Relaxed structures from a DFT study of SiHF3 adsorbed on Si/Ti-terminated C54-TiSi2(131) (axes a < b < c)

They can include metastable forms and reference structures, such as a clean host or a free molecule. Learned potentials proposed many of the starting structures, and made any amorphous part.

A slab (F3HSi49Ti24), relaxed in rev-vdW-DF2 with the first 36 atoms held:
77
Lattice="11.2998 0 0 -0.3276 9.7828 0 0 0 22.5" pbc="T T F"
Ti 2.534 0.134 6.02
Si -0.004 1.211 6
Si 8.731 2.317 6.04
Ti 6.192 3.394 6.02
Si 3.653 4.472 6
Si 1.088 5.578 6.04
Ti 9.849 6.655 6.02
Si 7.311 7.733 6
Si 4.746 8.839 6.04
Si 6.667 0.95 6.576
Si 4.103 2.057 6.615
Ti 1.564 3.134 6.596
Si 10.325 4.211 6.576
Si 7.76 5.317 6.615
Ti 5.221 6.395 6.596
Si 2.682 7.472 6.576
Si 0.117 8.578 6.615
Ti 8.879 9.656 6.596
Si 4.083 0.167 8.302
Si 1.518 1.274 8.342
Ti 10.279 2.351 8.322
Si 7.74 3.428 8.302
Si 5.175 4.535 8.342
Ti 2.636 5.612 8.322
Si 0.098 6.689 8.302
Si 8.832 7.796 8.342
Ti 6.294 8.873 8.322
Si 8.189 1.013 8.918
Ti 5.651 2.09 8.898
Si 3.112 3.168 8.878
Si 0.547 4.274 8.918
Ti 9.308 5.351 8.898
Si 6.769 6.428 8.878
Si 4.204 7.535 8.918
Ti 1.666 8.612 8.898
Si 10.427 9.69 8.878
Si 5.641 0.231 10.635
Si 0.513 2.393 10.626
Si 4.181 5.649 10.622
Si 7.853 8.893 10.611
Ti 3.057 1.342 10.719
Si 9.253 3.523 10.688
Ti 6.707 4.591 10.672
Si 1.62 6.793 10.687
Ti 10.366 7.85 10.677
Ti 9.735 1.037 11.18
Si 7.229 2.146 11.194
Ti 2.086 4.315 11.168
Si 10.889 5.41 11.171
Ti 5.762 7.558 11.184
Si 3.258 8.68 11.197
Si 0.953 0.003 11.279
Si 4.626 3.261 11.332
Si 8.272 6.513 11.284
Ti 7.162 0.253 12.859
Si 1.931 2.505 12.946
Ti 10.781 3.551 12.884
Si 8.338 4.525 12.915
Ti 3.156 6.817 12.892
Si 0.699 7.813 12.906
Si 4.723 1.244 12.985
Si 5.625 5.727 12.967
Si 9.296 8.982 12.963
Ti 9.872 6.517 13.449
Si 11.212 1.061 13.457
Si 8.767 2.077 13.501
Si 3.522 4.348 13.46
Si 1.103 5.377 13.51
Si 7.279 7.557 13.491
Si 4.837 8.575 13.506
Ti 2.531 0.043 13.554
Ti 6.205 3.269 13.576
F 2.854 0.456 15.445
Si 4.331 1.673 15.358
F 5.776 2.924 15.46
H 3.514 2.624 16.137
F 5.2 0.645 16.24

A slab (F3HSi49Ti24), relaxed in rev-vdW-DF2 with the first 36 atoms held:
77
Lattice="11.2998 0 0 -0.3276 9.7828 0 0 0 22.5" pbc="T T F"
Ti 2.534 0.134 6.02
Si -0.004 1.211 6
Si 8.731 2.317 6.04
Ti 6.192 3.394 6.02
Si 3.653 4.472 6
Si 1.088 5.578 6.04
Ti 9.849 6.655 6.02
Si 7.311 7.733 6
Si 4.746 8.839 6.04
Si 6.667 0.95 6.576
Si 4.103 2.057 6.615
Ti 1.564 3.134 6.596
Si 10.325 4.211 6.576
Si 7.76 5.317 6.615
Ti 5.221 6.395 6.596
Si 2.682 7.472 6.576
Si 0.117 8.578 6.615
Ti 8.879 9.656 6.596
Si 4.083 0.167 8.302
Si 1.518 1.274 8.342
Ti 10.279 2.351 8.322
Si 7.74 3.428 8.302
Si 5.175 4.535 8.342
Ti 2.636 5.612 8.322
Si 0.098 6.689 8.302
Si 8.832 7.796 8.342
Ti 6.294 8.873 8.322
Si 8.189 1.013 8.918
Ti 5.651 2.09 8.898
Si 3.112 3.168 8.878
Si 0.547 4.274 8.918
Ti 9.308 5.351 8.898
Si 6.769 6.428 8.878
Si 4.204 7.535 8.918
Ti 1.666 8.612 8.898
Si 10.427 9.69 8.878
Ti 3.064 1.313 10.646
Si 4.171 5.656 10.62
Si 7.836 8.924 10.625
Si 5.598 0.251 10.674
Si 0.518 2.375 10.656
Si 9.258 3.523 10.706
Ti 6.693 4.603 10.656
Si 1.615 6.766 10.679
Ti 10.362 7.841 10.687
Si 7.211 2.153 11.169
Ti 2.106 4.291 11.168
Si 10.879 5.389 11.225
Si 8.265 6.535 11.248
Ti 5.746 7.567 11.189
Si 3.249 8.653 11.171
Si 0.665 9.741 11.218
Ti 9.724 1.041 11.305
Si 4.605 3.263 11.259
Ti 7.12 0.265 12.882
Si 4.673 1.282 12.874
Si 2.062 2.451 12.913
Si 8.238 4.63 12.864
Ti 3.137 6.793 12.887
Si 0.691 7.763 12.906
Ti 10.743 3.507 13.031
Si 5.635 5.758 12.967
Si 9.289 8.954 13.002
Si 8.529 2.243 13.426
Ti 6.15 3.294 13.443
Ti 2.231 9.763 13.423
Si 0.12 0.947 13.452
Si 3.628 4.319 13.464
Si 1.179 5.278 13.484
Si 7.222 7.59 13.493
Si 4.76 8.62 13.52
Ti 9.853 6.51 13.551
H 10.969 2.197 14.433
Si 10.171 4.236 15.405
F 9.911 5.982 15.527
F 8.801 3.827 16.173
F -0.03 4.09 16.573

A slab (F3HSi49Ti24), relaxed in rev-vdW-DF2 with the first 36 atoms held:
77
Lattice="11.2998 0 0 -0.3276 9.7828 0 0 0 22.5" pbc="T T F"
Ti 2.534 0.134 6.02
Si -0.004 1.211 6
Si 8.731 2.317 6.04
Ti 6.192 3.394 6.02
Si 3.653 4.472 6
Si 1.088 5.578 6.04
Ti 9.849 6.655 6.02
Si 7.311 7.733 6
Si 4.746 8.839 6.04
Si 6.667 0.95 6.576
Si 4.103 2.057 6.615
Ti 1.564 3.134 6.596
Si 10.325 4.211 6.576
Si 7.76 5.317 6.615
Ti 5.221 6.395 6.596
Si 2.682 7.472 6.576
Si 0.117 8.578 6.615
Ti 8.879 9.656 6.596
Si 4.083 0.167 8.302
Si 1.518 1.274 8.342
Ti 10.279 2.351 8.322
Si 7.74 3.428 8.302
Si 5.175 4.535 8.342
Ti 2.636 5.612 8.322
Si 0.098 6.689 8.302
Si 8.832 7.796 8.342
Ti 6.294 8.873 8.322
Si 8.189 1.013 8.918
Ti 5.651 2.09 8.898
Si 3.112 3.168 8.878
Si 0.547 4.274 8.918
Ti 9.308 5.351 8.898
Si 6.769 6.428 8.878
Si 4.204 7.535 8.918
Ti 1.666 8.612 8.898
Si 10.427 9.69 8.878
Si 0.52 2.392 10.623
Si 4.195 5.632 10.612
Si 1.645 6.747 10.634
Si 7.827 8.913 10.629
Si 5.596 0.265 10.691
Ti 3.05 1.334 10.672
Si 9.258 3.533 10.695
Ti 6.71 4.588 10.682
Ti 10.364 7.853 10.684
Ti 9.729 1.056 11.17
Si 7.231 2.147 11.178
Ti 2.104 4.289 11.19
Si 10.887 5.417 11.212
Ti 5.745 7.562 11.198
Si 3.256 8.667 11.18
Si 4.618 3.248 11.281
Si 8.272 6.521 11.293
Si 0.632 9.781 11.306
Ti 7.115 0.296 12.898
Si 4.657 1.284 12.946
Ti 10.798 3.543 12.897
Si 8.351 4.575 12.94
Ti 3.174 6.77 12.865
Si 0.757 7.749 12.862
Si 9.236 9.025 12.927
Si 1.975 2.462 12.979
Si 5.646 5.719 12.963
Si 11.217 1.05 13.457
Si 8.756 2.109 13.513
Ti 6.219 3.259 13.455
Si 3.624 4.29 13.483
Si 1.165 5.311 13.511
Si 7.226 7.59 13.479
Si 4.731 8.636 13.504
Ti 2.163 9.738 13.49
Ti 9.891 6.581 13.559
F 10.534 7.339 15.306
Si 0.677 8.52 15.348
H 1.921 9.617 15.32
F 1.526 7.449 16.202
F -0.155 9.436 16.374

A slab (F3HSi49Ti24), relaxed in rev-vdW-DF2 with the first 36 atoms held:
77
Lattice="11.2998 0 0 -0.3276 9.7828 0 0 0 22.5" pbc="T T F"
Ti 2.534 0.134 6.02
Si -0.004 1.211 6
Si 8.731 2.317 6.04
Ti 6.192 3.394 6.02
Si 3.653 4.472 6
Si 1.088 5.578 6.04
Ti 9.849 6.655 6.02
Si 7.311 7.733 6
Si 4.746 8.839 6.04
Si 6.667 0.95 6.576
Si 4.103 2.057 6.615
Ti 1.564 3.134 6.596
Si 10.325 4.211 6.576
Si 7.76 5.317 6.615
Ti 5.221 6.395 6.596
Si 2.682 7.472 6.576
Si 0.117 8.578 6.615
Ti 8.879 9.656 6.596
Si 4.083 0.167 8.302
Si 1.518 1.274 8.342
Ti 10.279 2.351 8.322
Si 7.74 3.428 8.302
Si 5.175 4.535 8.342
Ti 2.636 5.612 8.322
Si 0.098 6.689 8.302
Si 8.832 7.796 8.342
Ti 6.294 8.873 8.322
Si 8.189 1.013 8.918
Ti 5.651 2.09 8.898
Si 3.112 3.168 8.878
Si 0.547 4.274 8.918
Ti 9.308 5.351 8.898
Si 6.769 6.428 8.878
Si 4.204 7.535 8.918
Ti 1.666 8.612 8.898
Si 10.427 9.69 8.878
Si 0.538 2.373 10.614
Si 9.303 3.492 10.636
Si 4.168 5.652 10.628
Si 7.832 8.914 10.63
Si 5.598 0.272 10.691
Ti 3.052 1.33 10.683
Ti 6.713 4.6 10.72
Si 1.606 6.787 10.69
Ti 10.36 7.853 10.676
Ti 9.747 1.032 11.187
Si 7.253 2.145 11.17
Ti 2.093 4.299 11.192
Si 10.884 5.415 11.201
Ti 5.736 7.574 11.167
Si 3.24 8.67 11.175
Si 4.606 3.269 11.296
Si 8.276 6.53 11.323
Si 0.631 9.771 11.29
Ti 7.135 0.309 12.898
Si 4.689 1.29 12.917
Ti 10.82 3.519 12.861
Si 8.388 4.501 12.88
Ti 3.135 6.809 12.881
Si 0.681 7.778 12.933
Si 1.984 2.462 12.969
Si 5.601 5.768 12.968
Si 9.287 8.982 12.97
Si 7.175 7.631 13.441
Si 11.264 1.039 13.495
Si 8.814 2.073 13.511
Ti 6.239 3.327 13.488
Si 3.601 4.327 13.487
Si 1.127 5.341 13.514
Si 4.76 8.636 13.51
Ti 2.228 9.772 13.457
Ti 9.832 6.505 13.584
H 6.387 3.699 15.288
Si 7.675 4.747 15.319
F 9.133 5.938 15.359
F 6.845 5.782 16.226
F 8.516 3.764 16.276
